Relaxed point defects in K3TaNb2O9 (P3m1)

Each is one defect in a periodic cell, named by the atoms that it adds and removes. Nearby atoms may have rearranged, and its site needn't be the most stable one. Unless it was free, the lattice is the bulk crystal's, which may come from another functional.

O in place of one Ta atom (K18Nb12O55Ta5, charge -5), loosely relaxed in r2SCAN:
90
Lattice="8.4995 4.9072 0 0 9.8143 0 0 0 13.9173" pbc="T T T"
K 8.488 4.914 0.084
Nb 0.001 3.267 1.193
Nb 2.849 8.184 1.178
Nb 5.687 13.085 1.2
O 1.464 8.902 2.032
O 6.977 4.056 2.145
O 8.487 6.657 2.134
O 4.174 4.054 2.249
O 1.413 4.156 2.249
O 2.883 6.503 2.243
O 7.053 9.053 2.236
K 5.783 6.474 2.312
O 4.282 8.982 2.251
K 2.701 11.368 2.32
O 5.614 11.409 2.258
K 8.495 11.566 2.297
Ta 2.84 4.925 3.46
Ta 5.674 9.809 3.486
O 0.677 9.895 4.209
O 2.902 3.324 4.587
K 5.762 3.348 4.555
O 1.408 5.632 4.586
O 4.142 5.763 4.593
O 6.847 5.786 4.596
K 8.487 8.022 4.556
K 2.71 8.231 4.56
O 5.55 8.203 4.577
O 7.067 10.457 4.608
O 4.325 10.686 4.588
O 8.304 12.777 4.567
O 1.597 0.951 4.713
Nb 5.704 6.525 5.736
Nb 0.005 6.556 5.743
Nb 2.908 1.713 5.789
K 8.49 14.715 6.775
K 2.834 4.937 6.933
O 5.616 4.905 6.947
O 1.39 7.356 6.911
O 4.152 7.389 6.92
O 7.048 7.354 6.935
O 8.455 9.716 6.923
K 5.671 9.802 6.933
O 1.461 2.497 6.968
O 2.861 9.846 6.95
O 7.062 12.216 6.968
O 4.296 12.279 6.958
Nb 0.013 3.282 8.084
Nb 2.851 8.202 8.062
Nb 5.695 13.095 8.112
K 2.837 1.643 9.248
O 1.403 4.096 9.247
O 4.228 4.087 9.231
O 7.084 4.097 9.226
K 0.003 6.539 9.232
O 2.814 6.535 9.228
O 8.478 6.509 9.21
K 5.658 6.551 9.227
O 1.375 9.004 9.211
O 4.244 8.995 9.243
O 7.062 8.997 9.237
O 5.648 11.443 9.245
Ta 2.836 4.92 10.408
Ta 0.018 9.824 10.41
Ta 5.673 9.814 10.419
O 1.398 0.813 11.501
O 2.823 3.283 11.492
O 1.415 5.721 11.487
O 4.241 5.716 11.484
O 7.088 5.715 11.494
K 2.839 8.175 11.538
O 5.664 8.186 11.497
O 4.248 10.628 11.493
O 7.065 10.631 11.49
O 8.482 13.099 11.495
K 5.662 3.269 11.56
K 8.497 8.186 11.552
Nb 2.837 1.641 12.749
Nb 5.679 6.534 12.747
Nb 0.011 6.553 12.746
O 4.213 2.442 13.783
O 1.419 2.487 13.799
O 5.624 4.894 13.8
O 1.448 7.317 13.769
O 4.267 7.336 13.751
O 7.07 7.384 13.798
O 2.872 9.806 13.785
O 8.479 9.844 13.765
O 7.054 12.247 13.806
K 2.834 4.903 13.857
K 5.67 9.815 13.861

O in place of one Ta atom (K18Nb12O55Ta5, charge -2, atomic moments summing to 0.9 μB), loosely relaxed in r2SCAN:
90
Lattice="8.4995 4.9072 0 0 9.8143 0 0 0 13.9173" pbc="T T T"
K 8.479 4.897 0.122
Nb 8.489 8.145 1.201
Nb 2.799 8.182 1.209
Nb 5.624 13.057 1.192
O 6.947 4.014 2.109
O 2.914 6.509 2.245
O 8.485 6.667 2.207
O 1.51 8.929 2.203
O 7.087 9.088 2.246
K 2.716 1.569 2.329
O 4.162 4.058 2.254
O 1.417 4.173 2.283
K 5.755 6.471 2.311
O 4.314 8.968 2.284
O 5.588 11.396 2.254
K 8.481 11.567 2.31
Ta 2.813 4.914 3.449
Ta 5.668 9.791 3.448
O 8.17 4.723 3.99
O 4.315 5.754 4.543
O 5.769 8.157 4.549
O 7.134 10.685 4.543
K 0.024 3.147 4.569
K 5.645 3.261 4.594
O 2.868 3.37 4.617
O 7.205 5.489 4.578
O 1.444 5.833 4.55
K 2.73 8.267 4.568
O 4.347 10.621 4.621
O 8.352 13.318 4.579
O 1.594 0.935 4.663
Nb 2.818 11.432 5.764
Nb 5.564 6.578 5.854
Nb 8.481 11.348 5.852
O 1.424 7.41 6.842
O 7.122 7.358 6.843
K 0.014 0.013 6.924
O 4.36 2.534 6.911
O 0.02 4.906 6.869
K 2.836 4.899 6.933
O 5.697 4.962 6.904
O 4.252 7.387 6.87
K 5.659 9.824 6.933
O 7.135 12.274 6.905
O 1.457 2.498 6.963
O 2.888 9.836 6.96
Nb 5.637 13.067 8.132
Nb 0.011 3.194 8.165
Nb 2.77 8.223 8.17
O -0.001 1.625 9.225
O 1.398 4.122 9.205
O 4.253 4.114 9.216
O 7.124 4.124 9.213
O 2.824 6.538 9.166
O 1.4 9.009 9.224
O 4.259 8.976 9.206
O 7.067 9.001 9.167
O 5.681 11.451 9.215
K 2.845 1.645 9.253
K 5.649 6.539 9.26
K 8.483 11.441 9.26
Ta 5.668 9.796 10.45
Ta 2.818 4.912 10.451
Ta 8.443 4.876 10.493
O 1.396 0.815 11.488
O 2.81 3.289 11.473
O 1.425 5.745 11.482
O 4.23 5.739 11.478
O 7.085 5.724 11.515
O 5.684 8.184 11.482
O 4.249 10.612 11.474
O 7.077 10.621 11.478
O 8.495 13.096 11.514
K 5.641 3.259 11.568
K 2.829 8.174 11.584
K 8.492 8.181 11.585
Nb 5.643 6.534 12.792
Nb 2.805 11.427 12.761
Nb 8.483 11.437 12.79
O 4.203 2.436 13.747
O 1.413 2.473 13.823
O 0.01 4.936 13.783
O 5.609 4.897 13.798
O 1.424 7.348 13.825
O 4.273 7.364 13.782
O 7.069 7.383 13.827
O 2.848 9.809 13.822
O 7.039 12.231 13.796
K 2.817 4.902 13.871
K 5.655 9.806 13.871

O in place of one Ta atom (K18Nb12O55Ta5, charge -4, atomic moments summing to 0.9 μB), loosely relaxed in r2SCAN:
90
Lattice="8.4995 4.9072 0 0 9.8143 0 0 0 13.9173" pbc="T T T"
K 0.006 0.007 0.088
Nb 0.007 3.276 1.191
Nb 2.858 8.187 1.166
Nb 5.707 13.097 1.199
O 8.477 6.668 2.131
O 1.503 8.912 2.087
O 6.989 4.046 2.175
O 2.888 6.496 2.248
O 4.302 8.966 2.237
K 2.754 1.595 2.273
O 4.187 4.061 2.257
O 1.421 4.153 2.257
K 5.798 6.473 2.325
K 0.006 6.664 2.311
O 7.058 9.066 2.253
O 5.61 11.415 2.268
Ta 2.847 4.922 3.447
Ta 5.668 9.817 3.47
O 0.739 9.887 4.002
O 1.48 1.028 4.576
O 2.894 3.3 4.591
K 5.754 3.34 4.564
O 1.409 5.65 4.581
O 4.172 5.742 4.589
K 8.469 8.099 4.566
K 2.739 8.216 4.569
O 5.565 8.19 4.572
O 7.022 10.498 4.622
O 4.236 10.647 4.562
O 8.308 12.82 4.627
O 6.945 5.781 4.682
Nb 5.706 6.529 5.725
Nb 2.924 1.722 5.832
Nb 0.015 6.551 5.752
K 8.497 14.713 6.789
O 1.434 2.441 6.906
K 2.826 4.93 6.934
O 5.596 4.877 6.941
O 1.381 7.338 6.931
O 4.153 7.383 6.937
O 8.458 9.694 6.915
O 2.806 9.824 6.887
K 5.665 9.794 6.934
O 4.275 12.239 6.933
O 7.023 7.35 6.965
O 7.047 12.204 6.982
Nb 2.853 8.186 8.078
Nb 8.481 8.195 8.107
Nb 5.731 13.116 8.133
K 2.83 1.641 9.248
O 1.411 4.071 9.221
O 4.217 4.069 9.222
O 7.081 4.094 9.232
K 0.005 6.536 9.24
O 2.811 6.53 9.231
K 5.654 6.549 9.233
O 8.483 6.498 9.207
O 1.375 9.004 9.215
O 4.233 9.012 9.221
O 7.068 8.998 9.243
O 5.63 11.437 9.237
Ta 2.843 4.913 10.412
Ta 0.04 9.832 10.428
Ta 5.662 9.829 10.432
O 1.398 0.812 11.513
O 2.817 3.273 11.494
O 1.41 5.71 11.483
O 4.238 5.702 11.483
O 7.087 5.716 11.493
K 2.839 8.173 11.544
O 5.649 8.184 11.482
O 4.241 10.625 11.5
O 7.054 10.637 11.492
O 8.482 13.098 11.495
K 5.665 3.274 11.57
K 8.496 8.189 11.557
Nb 5.689 6.54 12.747
Nb 0.016 6.554 12.747
Nb 2.844 1.654 12.758
O 4.213 2.438 13.794
O 1.417 2.491 13.808
O 5.638 4.9 13.811
O 1.445 7.326 13.783
O 4.27 7.329 13.755
O 7.067 7.397 13.795
O 2.863 9.805 13.793
O 8.477 9.854 13.769
O 7.062 12.254 13.817
K 2.84 4.908 13.856
K 5.672 9.819 13.863

O in place of one Nb atom (K18Nb11O55Ta6, charge -1), loosely relaxed in r2SCAN:
90
Lattice="8.4995 4.9072 0 0 9.8143 0 0 0 13.9173" pbc="T T T"
Nb 2.822 8.157 1.195
Nb 8.477 8.167 1.199
Nb 5.625 13.052 1.179
O 1.421 4.121 2.233
O 4.254 4.118 2.241
O 7.065 4.088 2.2
O 8.471 6.524 2.234
O 2.851 6.572 2.203
O 1.383 8.982 2.229
O 4.276 8.99 2.232
O 7.115 9 2.201
O 5.696 11.441 2.243
K 5.655 6.538 2.253
K 8.494 11.442 2.252
K 2.812 11.431 2.476
Ta 2.804 4.867 3.495
Ta 5.62 9.8 3.504
Ta 8.459 14.69 3.471
O 2.813 3.405 4.529
O 7.019 5.679 4.544
O 1.444 5.814 4.546
O 5.759 8.158 4.544
O 1.268 10.53 4.526
O 4.354 10.546 4.531
O 8.42 13.05 4.537
K 0.088 3.2 4.625
O 4.238 5.801 4.571
K 2.822 8.28 4.622
O 7.141 10.587 4.572
K 5.525 13.002 4.663
Nb 5.636 6.52 5.729
Nb 8.472 11.426 5.731
O 2.477 1.444 6.205
O 1.618 2.215 6.844
O 2.722 10.134 6.85
K 2.85 4.802 6.868
O 0.118 4.878 6.878
K 8.469 4.889 6.896
O 5.687 4.983 6.919
O 7.202 7.381 6.866
O 1.491 7.461 6.861
O 4.281 7.481 6.88
K 5.592 9.877 6.869
O 7.159 12.255 6.922
O 4.368 12.333 7.027
Nb 5.629 13.056 8.101
Nb 2.819 8.043 8.183
Nb 8.375 8.228 8.186
O 0.051 1.672 9.205
O 1.479 4.073 9.159
O 7.181 4.157 9.219
O 2.853 6.521 9.205
K 5.675 6.529 9.241
O 1.469 9.023 9.209
O 7.068 9.027 9.205
O 4.26 9.073 9.151
K 8.491 11.463 9.239
K 2.837 1.64 9.266
O 4.285 4.137 9.275
O 5.728 11.462 9.277
Ta 8.478 14.7 10.418
Ta 2.841 4.823 10.474
Ta 5.599 9.857 10.477
O 1.438 0.837 11.525
O 2.838 3.274 11.536
O 1.42 5.712 11.469
O 4.222 5.74 11.514
O 7.113 5.74 11.508
O 0.026 8.199 11.504
O 5.652 8.193 11.465
O 4.25 10.641 11.534
O 7.075 10.607 11.515
K 2.825 8.168 11.588
K 8.487 8.174 11.588
K 5.678 13.091 11.582
Nb 5.657 6.535 12.757
Nb 2.772 11.41 12.804
Nb 8.496 11.434 12.759
O 4.254 2.459 13.842
O 0.026 4.91 13.816
O 5.665 4.918 13.815
O 1.429 7.364 13.811
O 4.262 7.384 13.818
O 7.086 7.377 13.811
O 2.839 9.821 13.848
O 7.091 12.263 13.817
O 1.423 2.458 13.852
K 2.831 4.908 13.887
K 5.669 9.809 13.888
K 8.473 14.704 13.872

O in place of one Nb atom (K18Nb11O55Ta6, charge -3), loosely relaxed in r2SCAN:
90
Lattice="8.4995 4.9072 0 0 9.8143 0 0 0 13.9173" pbc="T T T"
Nb 2.819 8.172 1.13
Nb 5.671 13.057 1.13
K 2.697 1.738 2.217
K 0.024 6.372 2.217
K 5.604 6.5 2.226
O 8.211 8.047 2.178
O 6.915 8.72 2.23
O 1.408 9.097 2.236
O 5.748 11.39 2.236
O 4.358 4.088 2.32
O 1.671 4.254 2.252
O 8.183 6.549 2.301
O 2.889 6.637 2.316
O 4.264 9.054 2.267
O 7.134 13.891 2.265
Ta 2.826 4.886 3.447
Ta 5.619 9.808 3.478
Ta 8.484 14.687 3.465
O 1.424 0.859 4.516
O 0.026 8.214 4.549
O 7.127 10.615 4.503
O 2.889 3.303 4.604
O 7.121 5.692 4.649
O 1.477 5.756 4.611
O 4.334 5.794 4.576
K 2.837 8.187 4.602
O 5.682 8.225 4.625
O 4.292 10.637 4.559
K 5.68 13.073 4.599
K 0.023 3.281 4.679
Nb 2.808 1.648 5.792
Nb 0.011 6.508 5.779
Nb 5.664 6.524 5.753
O 2.837 9.823 6.845
O 7.082 12.272 6.836
O 1.434 2.458 6.881
O 0.01 4.93 6.879
K 2.844 4.909 6.917
O 5.664 4.921 6.912
O 1.408 7.391 6.871
O 4.257 7.37 6.905
O 7.117 7.392 6.905
K 0.003 9.805 6.917
K 5.666 9.812 6.916
O 4.265 12.255 6.872
Nb 2.841 8.16 8.115
Nb 5.669 13.082 8.116
Nb 8.466 8.155 8.157
O 0.015 1.637 9.201
O 1.429 4.103 9.173
O 4.237 4.075 9.177
K 0.003 6.543 9.229
O 2.819 6.538 9.173
K 5.653 6.531 9.229
O 1.416 9.022 9.167
O 4.261 9.017 9.17
O 7.092 9.01 9.203
K 2.841 11.443 9.231
O 5.691 11.436 9.167
O 7.106 13.902 9.164
Ta 2.822 4.884 10.44
Ta 0.005 9.796 10.447
Ta 5.655 9.812 10.448
O 4.208 5.709 11.425
O 7.063 5.687 11.449
O 0.015 8.212 11.448
O 4.289 10.632 11.443
O 2.854 3.271 11.477
O 1.427 5.739 11.477
O 5.629 8.179 11.459
O 1.429 10.608 11.475
O 7.069 10.655 11.477
K 2.834 8.169 11.555
K 5.663 13.079 11.556
K 8.496 8.172 11.727
Nb 2.803 1.632 12.778
Nb 5.673 6.533 12.766
Nb 8.493 11.41 12.766
O 6.983 7.289 13.702
O 1.515 2.384 13.764
O 5.607 4.861 13.836
O 4.191 7.333 13.842
O 2.913 9.786 13.824
O 8.487 9.934 13.769
O 7.101 12.349 13.828
K 2.729 4.84 13.903
K 8.482 5.047 13.912
O 1.418 7.432 13.858
K 5.775 9.725 13.902
O 4.308 12.233 13.86

O in place of one Nb atom (K18Nb11O55Ta6, charge -5), loosely relaxed in r2SCAN:
90
Lattice="8.4995 4.9072 0 0 9.8143 0 0 0 13.9173" pbc="T T T"
Nb 0.025 3.254 1.17
Nb 2.83 8.181 1.171
Nb 5.652 13.065 1.168
O 7.106 8.997 2.148
O 1.414 4.138 2.211
O 4.243 4.128 2.213
O 7.054 4.095 2.163
O 8.469 6.528 2.209
O 2.827 6.57 2.183
O 1.378 8.98 2.206
O 4.287 8.969 2.193
O 5.723 11.431 2.181
K 0.005 6.539 2.257
K 5.665 6.539 2.263
K 2.822 1.637 2.461
Ta 2.842 4.907 3.509
Ta 5.687 9.786 3.48
Ta 8.485 14.708 3.501
O 4.379 10.611 4.364
O 1.289 0.749 4.457
O 2.814 3.401 4.464
O 7.023 5.697 4.529
O 1.427 5.808 4.542
O 4.24 5.793 4.544
O 5.713 8.165 4.535
O 7.14 10.583 4.532
O 8.422 13.061 4.532
K 0.142 3.184 4.649
K 5.533 3.196 4.639
K 2.839 8.357 4.656
Nb 5.675 6.538 5.803
Nb 8.486 11.431 5.775
O 3.086 10.832 6.54
K 0.131 0.091 6.863
O 1.236 2.631 6.934
O 4.408 2.777 6.917
K 2.813 4.783 6.861
O 5.802 4.999 6.93
O 1.408 7.285 6.913
O 4.229 7.278 6.909
O 7.01 7.448 6.905
K 5.546 9.898 6.862
O 8.415 9.883 6.918
O 7.142 12.322 6.908
O 2.805 9.599 7.05
Nb 0.035 3.247 8.087
Nb 2.804 8.085 8.122
Nb 5.655 13.071 8.086
K 2.834 1.65 9.097
O 7.145 4.176 9.245
K 5.677 6.549 9.25
O 7.004 9.066 9.237
O 5.655 11.46 9.246
O 1.401 4.137 9.277
O 4.275 4.137 9.301
O 2.844 6.489 9.281
O 8.492 6.561 9.27
O 1.391 8.942 9.298
O 4.244 8.961 9.278
K 8.474 11.438 9.251
Ta 2.841 4.885 10.422
Ta 5.655 9.79 10.378
Ta 8.495 14.705 10.398
O 1.417 0.841 11.519
O 2.826 3.284 11.532
O 1.424 5.736 11.535
O 4.228 5.735 11.55
O 7.091 5.731 11.542
O 5.666 8.205 11.543
O 7.06 10.64 11.528
O 4.237 10.651 11.516
K 2.831 8.17 11.572
K 8.489 8.184 11.556
K 5.667 13.084 11.559
O 8.484 13.115 11.551
Nb 5.671 6.537 12.739
Nb 2.833 11.429 12.722
Nb 8.49 11.439 12.73
O 1.418 2.46 13.825
O 4.239 2.465 13.824
O 0.006 4.91 13.811
O 5.655 4.915 13.817
O 1.408 7.371 13.819
O 4.243 7.373 13.818
O 7.086 7.362 13.824
O 2.827 9.826 13.83
K 5.672 9.809 13.85
O 7.071 12.273 13.812
K 2.832 4.91 13.87
K 8.489 4.902 13.865

O in place of one Nb atom (K18Nb11O55Ta6, charge -2, atomic moments summing to 0.9 μB), loosely relaxed in r2SCAN:
90
Lattice="8.4995 4.9072 0 0 9.8143 0 0 0 13.9173" pbc="T T T"
Nb 2.812 8.159 1.192
Nb 8.472 8.157 1.195
Nb 5.623 13.05 1.183
O 1.412 4.12 2.234
O 4.241 4.115 2.234
O 7.044 4.074 2.151
O 8.446 6.519 2.207
O 2.852 6.565 2.191
O 1.367 8.962 2.205
O 4.273 8.982 2.233
O 7.109 9.004 2.188
O 5.687 11.43 2.234
K 5.648 6.531 2.256
K 8.486 11.436 2.256
K 2.809 11.432 2.484
Ta 2.801 4.874 3.494
Ta 5.626 9.793 3.5
Ta 8.452 14.683 3.482
O 1.254 0.724 4.444
O 2.82 3.413 4.524
O 7 5.672 4.538
O 1.444 5.82 4.54
O 5.766 8.155 4.539
O 4.363 10.548 4.522
O 8.41 13.039 4.536
K 0.112 3.174 4.644
O 4.231 5.809 4.568
K 2.809 8.321 4.644
O 7.142 10.58 4.568
K 5.524 13 4.659
Nb 5.631 6.524 5.739
Nb 8.474 11.417 5.742
O 2.477 1.433 6.294
O 1.581 2.239 6.937
K 2.853 4.779 6.87
O 0.117 4.875 6.874
O 5.703 5.002 6.928
O 1.485 7.435 6.875
O 7.18 7.389 6.875
O 4.277 7.48 6.877
K 5.563 9.895 6.869
O 2.728 10.071 6.944
O 7.18 12.256 6.93
K 8.481 14.708 6.884
O 4.435 2.57 6.991
Nb 5.638 13.06 8.118
Nb 2.812 8.074 8.164
Nb 8.396 8.204 8.17
O 0.044 1.681 9.239
O 1.473 4.095 9.174
O 7.205 4.172 9.217
O 2.86 6.537 9.194
K 5.673 6.536 9.241
K 0 6.551 9.24
O 1.47 9.012 9.24
O 7.086 9.025 9.196
O 4.275 9.051 9.175
K 2.848 1.646 9.263
O 4.289 4.142 9.281
O 5.731 11.46 9.278
Ta 8.483 14.704 10.422
Ta 2.831 4.837 10.46
Ta 5.606 9.841 10.464
O 1.447 0.844 11.525
O 2.841 3.286 11.53
O 1.429 5.727 11.47
O 7.112 5.738 11.516
O 4.227 5.754 11.503
O 0.023 8.203 11.515
O 5.671 8.195 11.47
O 4.262 10.635 11.529
O 7.089 10.608 11.504
K 2.826 8.168 11.583
K 8.487 8.177 11.583
K 5.678 13.09 11.575
Nb 5.651 6.53 12.752
Nb 2.779 11.416 12.801
Nb 8.488 11.432 12.754
O 1.425 2.46 13.848
O 4.25 2.458 13.821
O 0.028 4.908 13.808
O 5.65 4.916 13.803
O 1.429 7.361 13.805
O 4.261 7.386 13.81
O 7.086 7.379 13.806
O 2.842 9.823 13.848
O 7.08 12.251 13.805
K 2.828 4.908 13.881
K 5.665 9.806 13.881
K 8.47 14.702 13.864

O in place of one Nb atom (K18Nb11O55Ta6, charge -4, atomic moments summing to 0.9 μB), loosely relaxed in r2SCAN:
90
Lattice="8.4995 4.9072 0 0 9.8143 0 0 0 13.9173" pbc="T T T"
Nb 0.013 3.236 1.153
Nb 2.815 8.158 1.165
Nb 5.656 13.055 1.171
O 1.416 4.129 2.227
O 4.241 4.123 2.233
O 7.04 4.094 2.179
K 0.003 6.533 2.248
O 8.457 6.526 2.213
O 2.83 6.578 2.205
O 1.375 8.983 2.223
O 4.292 8.968 2.198
O 7.123 9.006 2.162
O 5.719 11.428 2.188
K 5.658 6.53 2.254
K 2.819 11.44 2.45
Ta 2.825 4.873 3.491
Ta 5.672 9.767 3.453
Ta 8.49 14.704 3.493
O 4.383 10.599 4.376
O 1.266 0.756 4.476
O 2.824 3.405 4.504
O 7.007 5.69 4.545
O 5.733 8.167 4.536
O 7.14 10.59 4.538
O 8.427 13.061 4.546
O 1.427 5.806 4.554
O 4.225 5.809 4.557
K 2.822 8.316 4.63
K 0.141 3.173 4.659
K 5.525 12.997 4.654
Nb 8.472 11.42 5.744
Nb 5.65 6.523 5.765
O 3.218 10.707 6.291
K 0.028 0.058 6.87
K 2.815 4.787 6.864
O 5.714 5.014 6.936
O 1.426 7.321 6.924
O 4.22 7.408 6.886
O 7.034 7.429 6.903
K 5.619 9.856 6.88
O 8.457 9.867 6.91
O 7.128 12.316 6.904
O 1.309 2.541 7.019
O 4.367 2.709 6.99
O 2.636 9.729 7.008
Nb 0.03 3.225 8.051
Nb 2.792 8.057 8.147
Nb 5.652 13.058 8.1
K 2.834 1.647 9.129
O 7.167 4.182 9.235
K 5.684 6.556 9.243
O 4.241 9.019 9.229
K 8.472 11.439 9.245
O 1.422 4.167 9.264
O 4.283 4.152 9.313
O 2.882 6.519 9.252
O 8.494 6.575 9.292
O 1.428 8.977 9.266
O 7.023 9.067 9.265
O 5.675 11.474 9.267
Ta 2.828 4.848 10.432
Ta 8.483 4.907 10.409
Ta 5.661 9.78 10.378
O 1.429 0.845 11.526
O 2.827 3.297 11.54
O 7.094 5.731 11.545
O 1.439 5.763 11.524
O 4.232 5.759 11.541
O 0.006 8.213 11.533
O 5.651 8.212 11.531
O 4.243 10.66 11.526
O 7.069 10.651 11.538
K 2.831 8.179 11.576
K 8.486 8.184 11.553
K 5.67 13.085 11.566
Nb 5.649 6.526 12.738
Nb 2.841 11.408 12.734
Nb 8.484 11.433 12.719
O 1.423 2.466 13.834
O 4.24 2.479 13.828
O 0.022 4.926 13.813
O 5.653 4.928 13.824
O 1.42 7.388 13.825
O 4.244 7.378 13.828
O 7.086 7.382 13.816
K 5.673 9.806 13.847
O 7.082 12.289 13.817
K 2.829 4.905 13.874
K 8.485 4.899 13.863
O 2.836 9.839 13.852

K in place of one O atom (K19Nb12O53Ta6, charge +3), loosely relaxed in r2SCAN:
90
Lattice="8.4995 4.9072 0 0 9.8143 0 0 0 13.9173" pbc="T T T"
Nb 0.1 3.217 1.126
Nb 2.874 8.146 1.215
Nb 5.698 13.08 1.188
O 7.11 8.987 2.144
O 0.031 1.613 2.219
O 1.441 4.078 2.239
O 4.276 4.106 2.244
O 4.293 8.978 2.226
K 2.876 11.421 2.228
K 0.059 6.54 2.29
O 2.819 6.52 2.307
K 5.691 6.493 2.27
O 1.464 9.024 2.295
O 5.663 11.433 2.258
O 7.126 13.899 2.273
Ta 5.854 9.737 3.346
Ta 2.882 4.869 3.506
Ta 0.026 9.771 3.491
K 8.359 8.127 4.3
O 2.957 3.164 4.448
O 5.75 8.151 4.479
O 4.381 10.428 4.51
O 7.134 10.595 4.496
O 1.407 0.924 4.642
O 4.282 5.712 4.587
O 7.142 5.705 4.552
K 2.856 8.068 4.615
O 0.068 8.171 4.555
K 5.737 13.104 4.606
O 1.467 5.525 4.688
Nb 3.141 11.189 5.547
Nb 5.718 6.565 5.79
Nb 8.498 11.444 5.859
K 1.484 3.284 6.399
O 4.088 2.487 6.825
O 7.313 7.4 6.82
O 7.036 12.279 6.838
O 5.714 4.967 6.889
O 1.429 7.361 6.871
O 4.376 7.471 6.88
K 5.677 9.825 6.941
O 2.769 9.879 6.881
K 8.472 14.675 6.933
K 3.112 5.25 7.033
O 8.367 9.882 7.015
Nb 5.655 3.278 8.178
Nb 2.807 8.227 8.217
Nb 8.21 8.248 8.385
O 1.38 4.048 9.075
O 4.196 4.104 9.178
O 7.041 4.085 9.205
O 8.472 6.544 9.183
O 2.807 6.585 9.217
O 1.363 9.031 9.197
O 4.191 9.059 9.237
O 5.617 11.447 9.191
K 2.796 1.66 9.268
K 5.576 6.518 9.3
O 6.882 8.988 9.342
K 8.465 11.502 9.282
Ta 2.807 4.895 10.484
Ta 8.479 4.904 10.513
Ta 5.557 9.879 10.578
O 1.356 0.825 11.523
O 2.767 3.291 11.497
O 1.35 5.719 11.459
O 4.18 5.707 11.509
O 7.036 5.757 11.476
O 4.147 10.7 11.507
O 6.993 10.666 11.539
O 8.461 13.113 11.521
K 5.644 3.303 11.599
K 2.787 8.156 11.614
O 5.56 8.237 11.565
K 8.471 8.186 11.629
Nb 0.012 6.532 12.8
Nb 5.67 6.54 12.794
Nb 2.837 11.435 12.804
O 1.387 2.47 13.802
O 4.222 2.463 13.849
O 0.001 4.903 13.82
O 5.667 4.905 13.837
O 7.07 7.347 13.823
O 2.815 9.823 13.845
K 2.851 4.912 13.891
O 4.218 7.337 13.863
O 1.399 7.356 13.856
K 0.007 9.781 13.902
K 5.674 9.809 13.89
O 7.068 12.266 13.857

Ta in place of one O atom (K18Nb12O53Ta7, charge +3), loosely relaxed in r2SCAN:
90
Lattice="8.4995 4.9072 0 0 9.8143 0 0 0 13.9173" pbc="T T T"
Nb 5.571 3.248 1.122
Nb 8.496 8.13 1.119
Nb 2.822 8.201 1.179
O 0.001 1.588 2.229
O 2.871 6.511 2.247
K 5.633 6.535 2.246
O 7.071 8.99 2.216
O 5.689 11.427 2.207
K 8.481 11.442 2.24
O 7.059 13.885 2.249
K 2.806 1.621 2.253
O 4.217 4.016 2.347
O 1.421 4.065 2.275
O 1.391 8.956 2.262
O 4.235 9.012 2.275
Ta 2.758 4.942 3.423
Ta 8.38 4.851 3.38
Ta 5.731 9.84 3.406
K 8.375 8.12 4.43
O 7.096 5.725 4.518
O 1.433 5.862 4.461
O 5.686 8.199 4.512
O 1.375 10.589 4.527
O 7.122 10.591 4.546
O 4.374 10.773 4.524
K 5.613 3.289 4.649
O 4.241 5.728 4.595
K 2.846 8.134 4.571
O 8.479 13.098 4.583
O 2.549 3.461 4.83
Nb 2.798 11.105 5.63
Nb 0.022 6.591 5.747
Nb 5.638 6.588 5.672
O 0.374 4.721 6.634
Ta 1.973 3.526 6.78
O 7.17 7.316 6.842
O 5.748 4.899 6.875
O 1.434 7.358 6.916
O 4.434 7.557 6.872
O 2.805 9.785 6.935
K 5.697 9.845 6.917
O 7.05 12.15 6.888
K 8.452 14.653 6.905
O 3.795 2.711 7.042
K 3.349 5.546 7.152
Nb 5.679 3.318 8.165
Nb 8.265 7.967 8.222
Nb 2.799 8.231 8.26
O 1.689 3.96 8.802
K 0.011 6.509 9.211
O 4.257 9.023 9.244
O 7.111 9.175 9.218
O 5.587 11.469 9.203
O 7.113 13.869 9.215
O 4.336 4.187 9.268
O 8.495 6.455 9.279
O 2.831 6.595 9.306
K 5.64 6.56 9.303
O 1.4 9.02 9.253
K 2.847 11.376 9.339
Ta 2.837 4.879 10.471
Ta 5.675 9.848 10.462
Ta 8.448 14.643 10.536
O 1.353 5.621 11.436
O 2.782 3.234 11.472
O 7.051 5.665 11.534
O 0.008 8.127 11.525
O 5.67 8.174 11.502
O 7.04 10.644 11.549
K 5.639 3.257 11.594
O 4.186 5.69 11.552
K 2.825 8.149 11.612
K 8.467 8.154 11.591
O 1.372 10.592 11.564
O 4.24 10.621 11.553
Nb 2.797 11.405 12.726
Nb 5.626 6.558 12.768
Nb 8.482 11.416 12.795
O 1.411 2.449 13.846
O 4.215 2.466 13.848
O 0.002 4.872 13.846
O 1.429 7.322 13.835
O 7.08 7.336 13.837
O 4.252 7.372 13.846
O 7.081 12.258 13.846
K 2.808 4.898 13.876
O 5.63 4.909 13.879
O 2.814 9.812 13.869
K 5.653 9.804 13.869
K 8.465 14.682 13.888
